Relaxed structures: Amm2 KNbO3(010) on P4mm BaTiO3(110)

1 cell of KNbO3(010) on 1 of BaTiO3(110), with [100] along [001]; the film is strained by +1.8% and −1.4% in the plane and +0.4% along its normal. The learned potential PET-MAD placed the film on the substrate, for up to three pairs of terminations. DFT then relaxed up to 6 Å on each side of the interface, with the rest of the substrate held and the rest of the film rigid, and the same atoms of each slab alone.

The interface (7 Ba, 7 K, 7 Nb, 42 O and 7 Ti atoms), relaxed in r2SCAN+rVV10:
70
Lattice="4.0379 0 0 0 5.6231 0 0 0 53.76" pbc="T T F"
O 1.973 1.396 7.279
Ba 4.036 5.618 8.3
Ti 2.059 2.592 8.543
O 3.964 2.929 8.461
O 1.956 4.353 9.785
O 1.985 1.456 9.949
Ba 0.016 2.79 11.299
Ti 2.103 5.542 11.255
O 3.947 5.612 11.253
O 1.974 1.406 12.681
O 1.974 4.217 12.681
Ba 0.013 0 14.087
Ti 2.087 2.812 14.087
O 3.953 2.812 14.087
O 1.974 1.406 15.492
O 1.974 4.217 15.492
Ti 2.087 0 16.898
O 3.953 0 16.898
Ba 0.013 2.812 16.898
O 1.974 1.406 18.304
O 1.974 4.217 18.304
Ba 0.013 0 19.71
Ti 2.087 2.812 19.71
O 3.953 2.812 19.71
O 1.97 1.432 21.113
O 1.974 4.24 21.117
O 3.945 0.017 22.518
Ba 0.015 2.808 22.522
Ti 2.094 5.597 22.518
O 1.97 1.442 23.939
O 1.968 4.261 23.919
Ti 2.112 2.763 25.347
O 3.931 2.835 25.324
Ba 0.017 5.619 25.309
O 1.968 1.43 26.724
O 1.971 4.281 26.747
O 3.981 0.043 28.146
K 0.019 2.815 28.131
Nb 2.079 5.587 28.165
O 1.969 1.48 29.567
O 1.964 4.301 29.585
K 0.008 0.013 30.998
Nb 2.102 2.763 30.979
O 3.978 2.879 30.981
O 1.976 1.504 32.394
O 1.978 4.3 32.419
O 4.006 0.126 33.82
K 4.005 2.845 33.821
Nb 1.986 5.561 33.821
O 1.986 1.545 35.248
O 1.987 4.361 35.25
K 4.005 0.034 36.674
Nb 1.986 2.75 36.674
O 4.006 2.937 36.672
O 1.987 1.55 38.102
O 1.986 4.356 38.101
O 4.006 0.126 39.525
K 4.005 2.845 39.526
Nb 1.986 5.561 39.526
O 1.986 1.545 40.954
O 1.987 4.361 40.955
K 0.004 0.074 42.319
Nb 2.123 2.778 42.38
O 3.987 2.931 42.355
O 1.979 4.437 43.651
O 1.967 1.732 43.928
Nb 2.026 5.558 45.095
O 3.987 0.278 45.174
K 4.023 2.926 45.552
O 1.974 4.443 46.466

The strained slab of Amm2 KNbO3(010) alone (7 K, 7 Nb and 21 O atoms), relaxed in r2SCAN+rVV10:
35
Lattice="4.0379 0 0 0 5.6231 0 0 0 33.6" pbc="T T F"
O 2.014 4.465 7.016
K 3.992 2.935 7.877
O 4.031 0.279 8.316
Nb 1.933 5.563 8.401
O 2.017 1.766 9.492
O 1.99 4.451 9.853
Nb 1.867 2.762 11.078
O 4.029 2.902 11.111
K 3.971 0.036 11.167
O 1.993 1.45 12.438
O 1.995 4.271 12.573
O 4.004 0.115 13.941
K 4.003 2.834 13.942
Nb 1.984 5.551 13.942
O 1.984 1.534 15.369
O 1.985 4.351 15.371
K 4.003 0.023 16.795
Nb 1.984 2.739 16.795
O 4.004 2.926 16.794
O 1.985 1.539 18.224
O 1.984 4.346 18.222
O 4.004 0.115 19.646
K 4.003 2.834 19.648
Nb 1.984 5.551 19.648
O 1.984 1.534 21.075
O 1.985 4.351 21.076
K 0.002 0.064 22.44
Nb 2.121 2.768 22.501
O 3.986 2.92 22.476
O 1.977 4.426 23.772
O 1.965 1.722 24.049
Nb 2.024 5.547 25.216
O 3.986 0.267 25.295
K 4.021 2.915 25.673
O 1.972 4.432 26.587
